Relaxed point defects in CdBe4Te5 (P-4m2)

Each is one defect in a periodic cell, named by the atoms that it adds and removes. Nearby atoms may have rearranged, and its site needn't be the most stable one. Unless it was free, the lattice is the bulk crystal's, which may come from another functional.

One interstitial H atom (Be48Cd12HTe60, charge +1), loosely relaxed in r2SCAN+rVV10:
121
Lattice="-8.1481 4.0741 0 -8.1481 -8.1481 0 4.0741 0 29.6258" pbc="T T T"
Te -12.26 -4.001 0
Te -4.065 -4.019 -0.001
Te -4.037 0.042 -0.002
Te -8.131 0.102 0.002
H -8.134 -6.644 0.053
Cd -8.14 -1.981 1.844
Cd -4.101 2.096 1.837
Cd -12.172 -1.967 1.87
Cd -4.092 -1.987 1.877
Cd -8.158 1.987 2.059
Cd -8.14 -5.795 2.153
Te -10.261 -6.127 3.792
Te -6.028 -6.13 3.801
Te -10.161 -2.043 3.764
Te -6.124 -2.045 3.759
Te -2.091 -2.038 3.806
Te -6.062 2.034 3.805
Be -14.255 -4.089 5.18
Be -10.193 -4.073 5.154
Be -6.096 -4.072 5.156
Be -10.185 -0.017 5.156
Be -6.109 -0.023 5.154
Be -2.044 -0.014 5.178
Te -12.217 -4.073 6.544
Te -8.145 -4.081 6.515
Te -4.07 -4.08 6.539
Te -8.147 -0.004 6.525
Te -4.081 -0.009 6.545
Te -0.002 -0.002 6.528
Be -8.148 -6.111 7.923
Be -12.223 -2.038 7.939
Be -8.149 -2.043 7.919
Be -4.071 -2.046 7.936
Be -8.147 2.031 7.925
Be -4.075 2.033 7.935
Te -10.183 -6.114 9.294
Te -6.116 -6.11 9.297
Te -10.182 -2.037 9.297
Te -6.114 -2.043 9.292
Te -2.033 -2.037 9.297
Te -6.113 2.036 9.297
Be -14.258 -4.075 10.686
Be -10.185 -4.076 10.685
Be -6.114 -4.075 10.689
Be -10.181 -0.001 10.687
Be -6.112 -0.005 10.684
Be -2.034 -0.001 10.688
Te -12.22 -4.077 12.057
Te -8.15 -4.077 12.059
Te -4.073 -4.077 12.055
Te -8.145 -0.003 12.059
Te -4.074 -0.003 12.054
Te 0.003 -0.003 12.057
Be -8.149 -6.115 13.443
Be -12.222 -2.039 13.442
Be -8.149 -2.04 13.445
Be -4.074 -2.04 13.441
Be -8.149 2.034 13.444
Be -4.075 2.034 13.443
Te -6.112 -6.116 14.817
Te -10.187 -2.039 14.82
Te -6.11 -2.04 14.818
Te -2.039 -2.042 14.817
Te -6.113 2.035 14.82
Te -2.038 2.034 14.818
Be -10.187 -4.078 16.2
Be -6.113 -4.078 16.198
Be -2.038 -4.077 16.201
Be -6.111 -0.004 16.199
Be -2.037 -0.004 16.198
Be 2.036 -0.003 16.201
Te -12.223 -4.078 17.581
Te -8.15 -4.08 17.579
Te -4.076 -4.081 17.579
Te -8.148 -0.004 17.58
Te -4.074 -0.005 17.579
Te -0.001 -0.005 17.581
Be -8.148 -6.116 18.958
Be -4.075 -6.116 18.959
Be -8.148 -2.043 18.956
Be -4.074 -2.043 18.955
Be 0.001 -2.042 18.957
Be -4.072 2.031 18.957
Te -6.112 -6.116 20.346
Te -10.185 -2.044 20.341
Te -6.111 -2.045 20.341
Te -2.037 -2.046 20.34
Te -6.109 2.028 20.342
Te -2.035 2.03 20.345
Be -10.181 -4.079 21.717
Be -6.111 -4.078 21.718
Be -2.039 -4.083 21.713
Be -6.112 -0.01 21.715
Be -2.035 -0.011 21.713
Be 2.041 -0.01 21.713
Te -12.219 -4.082 23.108
Te -8.145 -4.082 23.112
Te -4.074 -4.078 23.108
Te -8.152 -0.015 23.104
Te -4.073 -0.02 23.103
Te 0.005 -0.017 23.101
Be -8.137 -6.13 24.469
Be -4.072 -6.116 24.477
Be -0.01 -2.056 24.479
Be -8.139 -2.044 24.493
Be -4.073 -2.048 24.497
Be -4.07 2.02 24.467
Te -6.105 -6.109 25.849
Te -10.189 -2.036 25.847
Te -6.113 1.978 25.821
Te -2.025 1.974 25.821
Te -6.103 -2.054 25.874
Te -2.039 -2.051 25.87
Cd -10.101 -4.122 27.633
Cd 1.958 -0.046 27.64
Cd -6.165 -4.095 27.742
Cd -2.008 -4.095 27.741
Cd -6.109 -0.018 27.744
Cd -2 -0.019 27.749
Te -4.066 3.844 29.506
Te -4.088 -4.084 29.617

One interstitial H atom (Be48Cd12HTe60, charge -1), loosely relaxed in r2SCAN+rVV10:
121
Lattice="-8.1481 4.0741 0 -8.1481 -8.1481 0 4.0741 0 29.6258" pbc="T T T"
Te -4.072 -3.943 0.035
Te -8.154 4.005 0.154
Cd -8.16 -5.973 1.857
Cd -8.145 -2.109 1.902
Cd -12.174 -1.943 1.882
Cd -4.114 -1.862 1.893
Cd -8.149 1.764 1.867
Cd -4.084 2.171 1.874
Te -10.203 -6.016 3.734
Te -6.092 -6.028 3.716
Te -2.062 -2.109 3.722
H -0.005 0.012 3.677
Te -6.103 1.959 3.733
Te -10.171 -2.042 3.789
Te -6.118 -2.015 3.79
Be -15.135 -4.073 4.507
Be -1.173 0.006 4.509
Be -10.2 -4.063 5.215
Be -6.088 -4.061 5.151
Be -10.21 -0.006 5.157
Be -6.096 0.001 5.218
Te -12.221 -4.078 6.502
Te -8.122 -4.06 6.531
Te -8.173 0.004 6.533
Te -4.07 0.002 6.498
Te -4.077 -4.075 6.552
Te -0.004 0.002 6.614
Be -4.073 2.036 7.847
Be -8.143 -6.077 7.924
Be -12.203 -2.097 7.883
Be -8.149 -2.032 7.924
Be -4.096 -1.978 7.882
Be -8.152 2.01 7.932
Te -10.188 -6.109 9.295
Te -6.1 -6.109 9.301
Te -10.182 -2.036 9.307
Te -6.116 -2.038 9.308
Te -2.051 -2.034 9.302
Te -6.104 2.038 9.3
Be -14.264 -4.079 10.668
Be -10.187 -4.082 10.67
Be -6.111 -4.076 10.676
Be -10.183 0.002 10.672
Be -6.11 0.006 10.67
Be -2.031 0.008 10.669
Te -12.223 -4.077 12.066
Te -8.15 -4.083 12.068
Te -4.071 -4.075 12.068
Te -8.146 0 12.068
Te -4.072 0.001 12.066
Te 0.001 -0.002 12.068
Be -8.148 -6.116 13.443
Be -12.224 -2.04 13.44
Be -8.146 -2.041 13.438
Be -4.07 -2.037 13.439
Be -8.148 2.036 13.441
Be -4.075 2.036 13.442
Te -6.111 -6.113 14.836
Te -10.185 -2.037 14.83
Te -6.108 -2.035 14.831
Te -2.036 -2.037 14.835
Te -6.113 2.036 14.834
Te -2.037 2.037 14.833
Be -10.182 -4.073 16.211
Be -6.109 -4.072 16.209
Be -2.036 -4.075 16.211
Be -6.109 0 16.212
Be -2.035 0.001 16.211
Be 2.04 -0.001 16.212
Te -12.219 -4.069 17.599
Te -8.144 -4.067 17.6
Te -4.073 -4.07 17.599
Te -8.147 0.004 17.599
Te -4.071 0.006 17.599
Te 0.002 0.003 17.598
Be -8.146 -6.105 18.979
Be -4.068 -6.105 18.98
Be -8.144 -2.03 18.984
Be -4.071 -2.031 18.98
Be 0.004 -2.032 18.981
Be -4.073 2.043 18.982
Te -6.106 -6.103 20.36
Te -10.182 -2.029 20.368
Te -6.105 -2.033 20.366
Te -2.034 -2.028 20.362
Te -6.11 2.047 20.368
Te -2.035 2.043 20.362
Be -6.109 0.007 21.75
Be -10.184 -4.069 21.751
Be -6.108 -4.069 21.75
Be -2.033 -4.061 21.751
Be -2.036 0.009 21.751
Be 2.04 0.015 21.751
Te -12.221 -4.059 23.133
Te -8.145 -4.069 23.129
Te -4.071 -4.065 23.13
Te -8.146 0.01 23.129
Te -4.072 0.014 23.133
Te 0.002 0.015 23.128
Be -8.148 -6.101 24.536
Be -4.071 -6.092 24.535
Be -8.153 -2.033 24.52
Be -4.072 -2.024 24.522
Be 0.011 -2.019 24.519
Be -4.068 2.051 24.533
Te -6.108 -6.118 25.883
Te -10.184 -2.043 25.886
Te -6.121 -2.018 25.856
Te -2.022 -2.024 25.855
Te -6.106 2.071 25.882
Te -2.037 2.071 25.889
Cd -6.155 -4.054 27.735
Cd -1.991 0.011 27.74
Cd -10.285 -4.059 27.829
Cd -1.979 -4.058 27.752
Cd -6.158 0.017 27.753
Cd 2.125 0.01 27.827
Te -4.075 -4.061 29.52
Te -4.066 -0.146 29.527
Te -8.165 -3.957 29.605
Te 0.015 0.134 29.61

One interstitial H atom (Be48Cd12HTe60, atomic moments summing to 0.7 μB), loosely relaxed in r2SCAN+rVV10:
121
Lattice="-8.1481 4.0741 0 -8.1481 -8.1481 0 4.0741 0 29.6258" pbc="T T T"
Te -4.07 -3.961 0.031
Te -8.153 4.011 0.156
Cd -8.147 -5.987 1.852
Cd -8.147 -2.099 1.877
Cd -12.184 -1.953 1.865
Cd -4.109 -1.892 1.875
Cd -8.153 1.79 1.859
Cd -4.081 2.153 1.853
Te -10.205 -6.023 3.746
Te -6.08 -6.037 3.746
Te -2.064 -2.104 3.747
H -0.003 0.005 3.693
Te -6.096 1.966 3.745
Te -10.177 -2.037 3.784
Te -6.12 -2.023 3.786
Be -15.137 -4.074 4.526
Be -1.168 0.005 4.525
Be -10.202 -4.056 5.19
Be -6.091 -4.056 5.157
Be -10.205 -0.011 5.161
Be -6.093 -0.006 5.193
Te -12.224 -4.074 6.508
Te -8.134 -4.057 6.533
Te -8.16 0.001 6.533
Te -4.07 0.002 6.51
Te -4.076 -4.076 6.557
Te -0.004 0.002 6.64
Be -8.15 -6.067 7.938
Be -12.212 -2.083 7.897
Be -8.149 -2.03 7.929
Be -4.084 -1.991 7.895
Be -8.148 2 7.945
Be -4.074 2.039 7.861
Te -10.196 -6.108 9.301
Te -6.103 -6.101 9.3
Te -10.182 -2.033 9.308
Te -6.113 -2.038 9.305
Te -2.048 -2.037 9.304
Te -6.099 2.038 9.303
Be -14.259 -4.071 10.677
Be -10.19 -4.076 10.679
Be -6.109 -4.072 10.688
Be -10.186 0.004 10.686
Be -6.11 0.003 10.678
Be -2.032 0.003 10.681
Te -12.223 -4.076 12.067
Te -8.152 -4.071 12.064
Te -4.072 -4.073 12.07
Te -8.145 -0.002 12.065
Te -4.074 0.004 12.062
Te 0.004 0 12.065
Be -8.145 -6.109 13.443
Be -12.228 -2.038 13.447
Be -4.069 -2.032 13.445
Be -8.153 2.036 13.445
Be -4.072 2.037 13.449
Be -8.146 -2.036 13.45
Te -10.179 -6.107 14.828
Te -6.114 -6.111 14.834
Te -10.189 -2.036 14.826
Te -6.104 -2.032 14.83
Te -2.038 -2.033 14.835
Te -6.115 2.041 14.824
Be -10.184 -4.07 16.212
Be -6.111 -4.07 16.212
Be -2.031 -4.073 16.212
Be -6.111 0.006 16.211
Be -2.038 0.006 16.214
Be 2.041 0 16.214
Te -12.218 -4.065 17.599
Te -8.147 -4.07 17.596
Te -4.07 -4.067 17.589
Te -8.144 0.008 17.6
Te -4.075 0.002 17.596
Te 0.002 0.007 17.593
Be -8.146 -6.106 18.98
Be -4.069 -6.1 18.978
Be -8.146 -2.032 18.979
Be -4.072 -2.034 18.98
Be 0.004 -2.027 18.979
Be -4.074 2.042 18.977
Te -6.105 -6.104 20.359
Te -10.183 -2.03 20.364
Te -6.109 -2.028 20.362
Te -2.033 -2.029 20.36
Te -6.109 2.046 20.364
Te -2.037 2.046 20.359
Be -10.184 -4.068 21.747
Be -6.107 -4.067 21.743
Be -2.036 -4.063 21.745
Be -6.108 0.008 21.748
Be -2.035 0.01 21.743
Be 2.038 0.012 21.746
Te -12.222 -4.06 23.131
Te -8.143 -4.068 23.126
Te -4.072 -4.067 23.13
Te -8.148 0.009 23.128
Te -4.07 0.016 23.132
Te 0 0.014 23.129
Be -8.148 -6.1 24.528
Be -4.072 -6.096 24.528
Be -8.153 -2.034 24.514
Be -4.073 -2.024 24.513
Be 0.012 -2.021 24.513
Be -4.069 2.051 24.527
Te -6.109 -6.119 25.885
Te -10.185 -2.046 25.887
Te -6.119 -2.021 25.858
Te -2.023 -2.026 25.853
Te -6.104 2.069 25.885
Te -2.037 2.067 25.891
Cd -6.155 -4.057 27.724
Cd -1.981 -4.06 27.734
Cd -6.157 0.015 27.737
Cd -1.99 0.008 27.727
Cd -10.283 -4.062 27.811
Cd 2.127 0.01 27.808
Te -4.075 -4.07 29.531
Te -4.067 -0.121 29.536
Te -8.167 -3.971 29.612
Te 0.019 0.112 29.614
